Relaxed structures from a DFT study of C at the Σ3 (111)[1-10] symmetric tilt grain boundary in fcc Ir

They can include metastable forms and reference structures, such as a clean host or a free molecule. Learned potentials proposed many of the starting structures, and made any amorphous part.

A slab (CIr144), relaxed in r2SCAN with the first 12 atoms held:
145
Lattice="8.1564 -4.7091 0 8.1564 4.7091 0 0 0 37.32" pbc="T T F"
Ir 6.118 -3.532 19.77
Ir 8.836 -3.532 19.77
Ir 2.04 -1.178 19.77
Ir 4.759 -1.178 19.77
Ir 7.477 -1.178 19.77
Ir 10.196 -1.178 19.77
Ir 12.915 -1.178 19.77
Ir 3.399 1.177 19.77
Ir 6.118 1.177 19.77
Ir 8.837 1.177 19.77
Ir 11.556 1.177 19.77
Ir 7.477 3.531 19.77
C 10.194 -2.746 5.432
Ir 8.766 -3.573 6.432
Ir 10.196 -1.095 6.432
Ir 3.468 1.137 6.434
Ir 4.763 -1.184 6.497
Ir 7.427 -1.148 6.512
Ir 12.965 -1.148 6.511
Ir 6.126 1.176 6.497
Ir 8.83 1.186 6.496
Ir 11.56 1.186 6.497
Ir 14.263 1.178 6.496
Ir 7.472 3.523 6.497
Ir 10.195 3.473 6.511
Ir 4.758 -2.747 8.673
Ir 7.49 -2.74 8.666
Ir 10.195 -2.747 8.714
Ir 0.69 -0.382 8.668
Ir 3.384 -0.382 8.666
Ir 6.111 -0.389 8.686
Ir 8.837 -0.408 8.667
Ir 11.552 -0.407 8.668
Ir 14.278 -0.389 8.684
Ir 4.742 1.97 8.666
Ir 7.477 1.962 8.673
Ir 10.194 1.956 8.684
Ir 6.112 -1.961 10.883
Ir 8.83 -1.959 10.884
Ir 11.561 -1.959 10.883
Ir 2.039 0.386 10.883
Ir 4.76 0.391 10.877
Ir 7.473 0.396 10.883
Ir 10.196 0.394 10.877
Ir 12.917 0.397 10.882
Ir 15.632 0.391 10.877
Ir 6.123 2.747 10.882
Ir 8.834 2.742 10.882
Ir 11.558 2.742 10.882
Ir 8.839 -3.531 13.111
Ir 2.04 -1.174 13.109
Ir 4.759 -1.177 13.107
Ir 7.481 -1.179 13.109
Ir 10.196 -1.18 13.111
Ir 12.912 -1.18 13.109
Ir 3.397 1.178 13.111
Ir 6.118 1.176 13.107
Ir 8.838 1.178 13.107
Ir 11.555 1.177 13.107
Ir 14.274 1.175 13.107
Ir 7.477 3.532 13.107
Ir 4.757 -2.747 15.33
Ir 7.475 -2.747 15.329
Ir 10.195 -2.747 15.338
Ir 3.399 -0.393 15.329
Ir 6.116 -0.392 15.335
Ir 8.835 -0.391 15.33
Ir 11.555 -0.391 15.33
Ir 14.273 -0.392 15.334
Ir 4.758 1.962 15.329
Ir 7.476 1.963 15.33
Ir 10.195 1.962 15.335
Ir 8.835 4.316 15.33
Ir 7.478 -4.316 17.541
Ir 3.398 -1.962 17.541
Ir 6.117 -1.962 17.541
Ir 8.836 -1.962 17.543
Ir 11.554 -1.962 17.543
Ir 2.039 0.393 17.543
Ir 4.756 0.393 17.542
Ir 7.477 0.392 17.541
Ir 10.195 0.391 17.541
Ir 12.914 0.392 17.541
Ir 6.117 2.747 17.541
Ir 8.836 2.747 17.541
Ir 7.475 -4.316 22.001
Ir 3.397 -1.961 22.001
Ir 6.115 -1.961 22.001
Ir 8.835 -1.961 22.001
Ir 11.553 -1.961 22.001
Ir 2.037 0.393 22
Ir 4.756 0.393 22.001
Ir 7.475 0.393 22.001
Ir 10.194 0.393 22.001
Ir 12.913 0.393 22.001
Ir 6.116 2.748 22.001
Ir 8.834 2.748 22.001
Ir 4.757 -2.746 24.21
Ir 7.475 -2.746 24.21
Ir 10.194 -2.746 24.21
Ir 0.678 -0.392 24.21
Ir 3.397 -0.392 24.21
Ir 6.116 -0.392 24.21
Ir 8.835 -0.392 24.21
Ir 11.553 -0.392 24.21
Ir 14.272 -0.392 24.21
Ir 4.756 1.963 24.21
Ir 7.475 1.963 24.21
Ir 10.194 1.963 24.21
Ir 6.118 -3.532 26.441
Ir 8.836 -3.532 26.441
Ir 2.039 -1.177 26.441
Ir 4.758 -1.177 26.441
Ir 7.477 -1.178 26.441
Ir 10.196 -1.178 26.441
Ir 12.915 -1.178 26.441
Ir 3.399 1.177 26.441
Ir 6.118 1.177 26.441
Ir 8.836 1.177 26.441
Ir 11.555 1.177 26.441
Ir 7.477 3.532 26.441
Ir 7.476 -4.316 28.648
Ir 3.398 -1.962 28.648
Ir 6.116 -1.962 28.648
Ir 8.835 -1.962 28.648
Ir 11.554 -1.962 28.648
Ir 2.038 0.393 28.648
Ir 4.757 0.393 28.648
Ir 7.476 0.393 28.648
Ir 10.195 0.393 28.648
Ir 12.914 0.393 28.648
Ir 6.116 2.748 28.648
Ir 8.835 2.748 28.648
Ir 4.757 -2.746 30.819
Ir 7.476 -2.747 30.819
Ir 10.195 -2.747 30.818
Ir 0.679 -0.392 30.819
Ir 3.398 -0.392 30.819
Ir 6.117 -0.392 30.819
Ir 8.835 -0.392 30.819
Ir 11.554 -0.392 30.819
Ir 14.273 -0.392 30.819
Ir 4.757 1.963 30.819
Ir 7.476 1.962 30.819
Ir 10.195 1.963 30.819

A slab (CIr144), relaxed in r2SCAN with the first 12 atoms held:
145
Lattice="8.1564 -4.7091 0 8.1564 4.7091 0 0 0 37.32" pbc="T T F"
Ir 6.118 -3.532 19.77
Ir 8.836 -3.532 19.77
Ir 2.04 -1.178 19.77
Ir 4.759 -1.178 19.77
Ir 7.477 -1.178 19.77
Ir 10.196 -1.178 19.77
Ir 12.915 -1.178 19.77
Ir 3.399 1.177 19.77
Ir 6.118 1.177 19.77
Ir 8.837 1.177 19.77
Ir 11.556 1.177 19.77
Ir 7.477 3.531 19.77
C 2.041 0.391 5.41
Ir 8.758 -3.487 6.383
Ir 3.476 1.225 6.381
Ir 10.193 3.44 6.381
Ir 6.118 -3.531 6.507
Ir 4.81 -1.207 6.508
Ir 7.476 -1.179 6.507
Ir 12.914 -1.177 6.506
Ir 10.196 -1.118 6.508
Ir 6.116 1.177 6.507
Ir 8.835 1.177 6.506
Ir 11.555 1.179 6.507
Ir 7.426 3.502 6.508
Ir 10.195 -2.754 8.673
Ir 4.752 -2.744 8.679
Ir 7.48 -2.749 8.679
Ir 0.685 -0.388 8.673
Ir 3.391 -0.388 8.674
Ir 6.112 -0.389 8.679
Ir 8.836 -0.398 8.678
Ir 11.554 -0.398 8.679
Ir 14.279 -0.389 8.678
Ir 4.755 1.961 8.679
Ir 7.481 1.966 8.679
Ir 10.195 1.965 8.679
Ir 7.477 -4.313 10.876
Ir 6.108 -1.957 10.897
Ir 8.833 -1.964 10.876
Ir 11.558 -1.965 10.874
Ir 2.038 0.393 10.878
Ir 4.757 0.396 10.876
Ir 7.477 0.392 10.881
Ir 10.195 0.382 10.898
Ir 12.914 0.392 10.881
Ir 8.84 2.745 10.874
Ir 11.551 2.746 10.876
Ir 6.126 2.753 10.898
Ir 6.121 -3.535 13.108
Ir 8.838 -3.533 13.11
Ir 2.04 -1.176 13.109
Ir 4.76 -1.178 13.107
Ir 7.482 -1.179 13.108
Ir 10.196 -1.176 13.107
Ir 12.911 -1.179 13.108
Ir 3.398 1.176 13.109
Ir 6.114 1.174 13.107
Ir 8.836 1.181 13.108
Ir 11.556 1.181 13.107
Ir 7.476 3.531 13.107
Ir 4.758 -2.747 15.333
Ir 7.476 -2.746 15.331
Ir 10.195 -2.746 15.33
Ir 0.679 -0.393 15.33
Ir 3.399 -0.393 15.33
Ir 6.117 -0.393 15.333
Ir 8.836 -0.392 15.333
Ir 11.554 -0.392 15.333
Ir 14.273 -0.393 15.333
Ir 4.758 1.962 15.332
Ir 7.476 1.962 15.333
Ir 10.195 1.962 15.332
Ir 7.478 -4.316 17.541
Ir 3.397 -1.961 17.541
Ir 6.117 -1.962 17.543
Ir 8.836 -1.964 17.541
Ir 11.554 -1.964 17.541
Ir 2.039 0.393 17.547
Ir 4.756 0.393 17.541
Ir 7.477 0.392 17.54
Ir 10.195 0.393 17.543
Ir 12.914 0.392 17.54
Ir 6.117 2.747 17.543
Ir 8.837 2.748 17.541
Ir 7.475 -4.316 22.001
Ir 3.397 -1.961 22.001
Ir 6.116 -1.961 22.002
Ir 8.834 -1.961 22.001
Ir 11.554 -1.961 22.001
Ir 2.038 0.393 22.001
Ir 4.756 0.394 22.001
Ir 7.475 0.393 22.001
Ir 10.194 0.393 22.002
Ir 12.913 0.393 22.002
Ir 6.116 2.748 22.002
Ir 8.835 2.748 22.001
Ir 4.757 -2.746 24.21
Ir 7.475 -2.746 24.211
Ir 10.194 -2.746 24.21
Ir 0.678 -0.392 24.21
Ir 3.397 -0.392 24.211
Ir 6.116 -0.392 24.21
Ir 8.835 -0.392 24.21
Ir 11.554 -0.392 24.211
Ir 14.272 -0.392 24.21
Ir 4.756 1.963 24.21
Ir 7.475 1.963 24.211
Ir 10.194 1.963 24.21
Ir 6.118 -3.532 26.442
Ir 8.836 -3.532 26.442
Ir 2.039 -1.177 26.441
Ir 4.758 -1.177 26.441
Ir 7.477 -1.177 26.442
Ir 10.196 -1.178 26.441
Ir 12.915 -1.177 26.441
Ir 3.399 1.177 26.441
Ir 6.118 1.177 26.441
Ir 8.836 1.177 26.441
Ir 11.555 1.177 26.441
Ir 7.477 3.532 26.441
Ir 7.476 -4.316 28.648
Ir 3.398 -1.962 28.648
Ir 6.116 -1.962 28.648
Ir 8.835 -1.962 28.648
Ir 11.554 -1.962 28.648
Ir 2.038 0.393 28.648
Ir 4.757 0.393 28.648
Ir 7.476 0.393 28.648
Ir 10.195 0.393 28.648
Ir 12.913 0.393 28.648
Ir 6.116 2.748 28.648
Ir 8.835 2.748 28.648
Ir 4.757 -2.746 30.819
Ir 7.476 -2.747 30.819
Ir 10.195 -2.746 30.819
Ir 0.679 -0.392 30.819
Ir 3.398 -0.392 30.819
Ir 6.117 -0.392 30.819
Ir 8.835 -0.392 30.819
Ir 11.554 -0.392 30.819
Ir 14.273 -0.392 30.819
Ir 4.757 1.963 30.819
Ir 7.476 1.963 30.819
Ir 10.195 1.963 30.819

A slab (CIr144), relaxed in r2SCAN with the first 12 atoms held:
145
Lattice="8.1564 -4.7091 0 8.1564 4.7091 0 0 0 37.32" pbc="T T F"
Ir 6.118 -3.532 19.77
Ir 8.836 -3.532 19.77
Ir 2.04 -1.178 19.77
Ir 4.759 -1.178 19.77
Ir 7.477 -1.178 19.77
Ir 10.196 -1.178 19.77
Ir 12.915 -1.178 19.77
Ir 3.399 1.177 19.77
Ir 6.118 1.177 19.77
Ir 8.837 1.177 19.77
Ir 11.556 1.177 19.77
Ir 7.477 3.531 19.77
Ir 6.116 -3.532 6.502
Ir 8.835 -3.532 6.503
Ir 2.038 -1.177 6.503
Ir 4.757 -1.177 6.503
Ir 7.476 -1.177 6.502
Ir 10.194 -1.177 6.503
Ir 12.913 -1.177 6.503
Ir 3.397 1.178 6.503
Ir 6.116 1.177 6.503
Ir 8.835 1.178 6.503
Ir 11.554 1.178 6.503
Ir 7.476 3.532 6.503
Ir 4.757 -2.747 8.673
Ir 7.475 -2.747 8.673
Ir 10.194 -2.747 8.673
Ir 0.678 -0.392 8.673
Ir 3.397 -0.392 8.673
Ir 6.116 -0.392 8.673
Ir 8.835 -0.392 8.673
Ir 11.554 -0.392 8.673
Ir 14.273 -0.392 8.673
Ir 4.757 1.963 8.673
Ir 7.476 1.963 8.673
Ir 10.194 1.963 8.673
Ir 7.476 -4.317 10.88
Ir 3.398 -1.962 10.88
Ir 6.117 -1.962 10.88
Ir 8.836 -1.962 10.88
Ir 11.555 -1.962 10.88
Ir 2.039 0.393 10.88
Ir 4.758 0.392 10.88
Ir 7.476 0.392 10.88
Ir 10.195 0.392 10.88
Ir 12.914 0.392 10.88
Ir 6.117 2.747 10.88
Ir 8.836 2.747 10.88
Ir 6.117 -3.532 13.108
Ir 8.836 -3.532 13.109
Ir 2.039 -1.178 13.108
Ir 4.758 -1.178 13.109
Ir 7.477 -1.178 13.108
Ir 10.196 -1.178 13.108
Ir 12.914 -1.178 13.109
Ir 3.398 1.177 13.108
Ir 6.117 1.177 13.108
Ir 8.836 1.177 13.109
Ir 11.555 1.177 13.108
Ir 7.477 3.532 13.108
Ir 4.757 -2.747 15.332
Ir 7.476 -2.747 15.332
Ir 10.195 -2.747 15.332
Ir 0.679 -0.392 15.332
Ir 3.398 -0.392 15.332
Ir 6.117 -0.392 15.332
Ir 8.836 -0.393 15.332
Ir 11.554 -0.392 15.332
Ir 14.273 -0.392 15.332
Ir 4.757 1.962 15.332
Ir 7.476 1.962 15.332
Ir 10.195 1.962 15.332
Ir 7.477 -4.317 17.542
Ir 3.398 -1.962 17.541
Ir 6.117 -1.962 17.541
Ir 8.836 -1.963 17.542
Ir 11.555 -1.962 17.541
Ir 2.038 0.393 17.542
Ir 4.758 0.392 17.541
Ir 7.476 0.393 17.541
Ir 10.195 0.392 17.541
Ir 12.914 0.392 17.541
Ir 6.117 2.747 17.541
Ir 8.836 2.747 17.541
Ir 7.475 -4.315 22
Ir 3.398 -1.961 22.002
Ir 6.115 -1.96 22.003
Ir 8.835 -1.96 22
Ir 11.554 -1.96 22.002
Ir 2.038 0.394 21.999
Ir 4.758 0.394 22.002
Ir 7.475 0.395 22.002
Ir 10.194 0.395 22.002
Ir 12.912 0.394 22.002
Ir 6.115 2.748 22.003
Ir 8.835 2.748 22.002
Ir 4.759 -2.747 24.214
Ir 7.475 -2.744 24.207
Ir 10.196 -2.744 24.207
Ir 0.679 -0.392 24.207
Ir 3.401 -0.392 24.209
Ir 6.12 -0.391 24.214
Ir 8.836 -0.387 24.209
Ir 11.552 -0.391 24.214
Ir 14.27 -0.392 24.209
Ir 4.756 1.962 24.214
Ir 7.476 1.966 24.214
Ir 10.196 1.967 24.214
Ir 6.114 -3.526 26.437
Ir 8.838 -3.53 26.41
Ir 4.761 -1.177 26.449
Ir 7.472 -1.173 26.437
Ir 10.204 -1.173 26.436
Ir 12.915 -1.177 26.45
Ir 3.406 1.184 26.437
Ir 6.119 1.179 26.448
Ir 8.838 1.181 26.45
Ir 11.557 1.179 26.448
Ir 7.48 3.526 26.437
Ir 10.196 3.525 26.437
Ir 11.572 -1.952 28.649
Ir 8.837 -1.909 28.608
Ir 2.085 0.369 28.607
Ir 15.59 0.37 28.608
Ir 8.838 2.732 28.649
Ir 3.39 -1.957 28.663
Ir 6.105 -1.952 28.65
Ir 4.752 0.402 28.663
Ir 7.475 0.385 28.661
Ir 10.199 0.384 28.663
Ir 12.923 0.402 28.662
Ir 6.129 2.753 28.663
C 8.843 -3.533 29.968
Ir 3.425 -0.404 30.847
Ir 6.129 -0.37 30.834
Ir 8.838 -0.362 30.847
Ir 11.548 -0.369 30.835
Ir 14.251 -0.404 30.847
Ir 4.772 1.945 30.834
Ir 12.904 1.947 30.834
Ir 7.456 1.961 30.835
Ir 10.22 1.963 30.834
Ir 7.367 -2.68 30.996
Ir 10.313 -2.676 30.999
Ir 8.836 4.184 30.999
